Relaxed surfaces of NbMo (Fd-3m)

Miller indices refer to the conventional cell with roughly a = 6.4 Å. A slab's termination, or an adsorbate's site, needn't be the most stable one. Unless it was free, the lattice is the bulk crystal's, which may come from another functional.

A (110) slab (14 Mo and 14 Nb atoms), relaxed in r2SCAN:
28
Lattice="4.5485 0 0 0 6.4326 0 0 0 28.4255" pbc="T T F"
Nb 2.274 1.636 7.367
Nb 0 6.405 7.367
Mo 0 3.231 7.52
Mo 2.274 4.81 7.52
Mo 2.274 0.007 9.627
Mo 0 1.601 9.627
Nb 2.274 3.209 9.667
Nb 0 4.831 9.667
Nb 0 0.002 11.93
Nb 2.274 1.607 11.93
Mo 0 3.216 11.948
Mo 2.274 4.825 11.948
Mo 2.274 0.001 14.213
Mo 0 1.607 14.213
Nb 2.274 3.217 14.213
Nb 0 4.824 14.213
Nb 0 0.002 16.495
Nb 2.274 1.607 16.495
Mo 0 3.216 16.478
Mo 2.274 4.825 16.478
Mo 2.274 0.007 18.799
Mo 0 1.601 18.799
Nb 2.274 3.209 18.759
Nb 0 4.831 18.759
Mo 0 3.231 20.905
Mo 2.274 4.81 20.905
Nb 2.274 1.636 21.059
Nb 0 6.405 21.059

A (111) slab (8 Mo and 8 Nb atoms), relaxed in r2SCAN:
16
Lattice="4.5485 0 0 -2.2743 3.9391 0 0 0 28.7069" pbc="T T F"
Nb 0 0 7.592
Mo 0 2.626 8.448
Mo 2.274 1.313 9.18
Nb 0 0 10.18
Nb 0 2.626 11.099
Mo 2.274 1.313 12.035
Mo 0 0 12.959
Nb 0 2.626 13.905
Nb 2.274 1.313 14.802
Mo 0 0 15.748
Mo 0 2.626 16.672
Nb 2.274 1.313 17.608
Nb 0 0 18.527
Mo 0 2.626 19.527
Mo 2.274 1.313 20.259
Nb 0 0 21.115

A (331) slab (14 Mo and 14 Nb atoms), relaxed in r2SCAN:
28
Lattice="4.5485 0 0 2.2743 9.9133 0 0 0 24.7412" pbc="T T F"
Nb 2.272 9.885 7.617
Mo 4.548 8.31 7.961
Mo 2.274 6.803 8.281
Nb 4.549 5.185 8.462
Nb 2.275 3.603 8.802
Mo 4.548 2.073 9.311
Mo 2.274 0.526 9.575
Nb 2.274 8.888 10.021
Nb 4.548 7.301 10.341
Mo 2.274 5.705 10.658
Mo 4.549 4.17 11.027
Nb 2.274 2.622 11.447
Nb 4.548 1.063 11.846
Mo 4.549 9.406 12.197
Mo 2.274 7.811 12.544
Nb 4.549 6.241 12.896
Nb 2.275 4.683 13.295
Mo 4.548 3.135 13.714
Mo 2.274 1.599 14.084
Nb 0 0.004 14.401
Nb 4.549 8.33 14.72
Mo 2.275 6.779 15.166
Mo 4.549 5.231 15.43
Nb 2.274 3.701 15.94
Nb 4.549 2.12 16.279
Mo 2.275 0.501 16.46
Mo 2.275 8.908 16.78
Nb 4.551 7.332 17.124

A (211) slab (16 Mo and 16 Nb atoms), relaxed in r2SCAN:
32
Lattice="4.5485 0 0 0 11.1415 0 0 0 23.9713" pbc="T T F"
Nb 2.274 1.095 7.482
Nb 2.274 3.813 7.481
Mo 2.274 6.507 7.643
Mo 2.274 9.397 7.641
Nb 0 0.061 8.659
Mo 0 2.821 8.721
Mo 0 5.555 8.723
Nb 0 8.377 8.661
Mo 2.274 1.857 9.995
Nb 2.274 4.607 10.031
Nb 2.274 7.41 10
Mo 2.274 10.238 9.966
Nb 0 0.927 11.317
Mo 0 6.497 11.33
Mo 0 9.295 11.297
Nb 0 3.706 11.356
Mo 2.274 5.573 12.641
Nb 2.274 8.364 12.615
Nb 2.274 0.001 12.654
Mo 2.274 2.775 12.674
Nb 0 7.463 13.941
Mo 0 1.832 14.006
Nb 0 4.66 13.972
Mo 0 10.213 13.976
Mo 2.274 6.515 15.248
Nb 2.274 0.868 15.313
Nb 2.274 3.693 15.31
Mo 2.274 9.249 15.251
Mo 0 2.673 16.331
Mo 0 5.563 16.328
Nb 0 8.257 16.49
Nb 0 10.975 16.49
